Relaxed point defects in Ta2Zr3Sn3 (P63/mcm)

Each is one defect in a periodic cell, named by the atoms that it adds and removes. Nearby atoms may have rearranged, and its site needn't be the most stable one. Unless it was free, the lattice is the bulk crystal's, which may come from another functional.

One interstitial He atom (HeSn6Ta4Zr6), relaxed in r2SCAN with the lattice free:
17
Lattice="0.0013 0.0002 -5.6486 -4.1788 -7.2715 0.001 -8.3654 0.0045 0.0018" pbc="T T T"
Zr -10.51 -7.207 -4.307
Sn -7.517 -7.209 -4.305
Zr -5.234 -5.407 -4.306
Sn -2.537 -4.328 -4.308
Sn -6.721 -2.818 -4.307
Zr -1.05 -1.736 -4.307
Ta -8.377 -4.785 -2.889
Ta -4.195 -2.361 -2.889
Sn -9.305 -7.209 -1.482
Zr -6.378 -7.211 -1.479
He -4.206 -7.207 -1.484
Zr -3.089 -5.298 -1.484
Sn -5.818 -4.386 -1.482
Sn -1.636 -2.765 -1.483
Zr -7.272 -1.856 -1.483
Ta -8.377 -4.786 -0.075
Ta -4.195 -2.36 -0.076
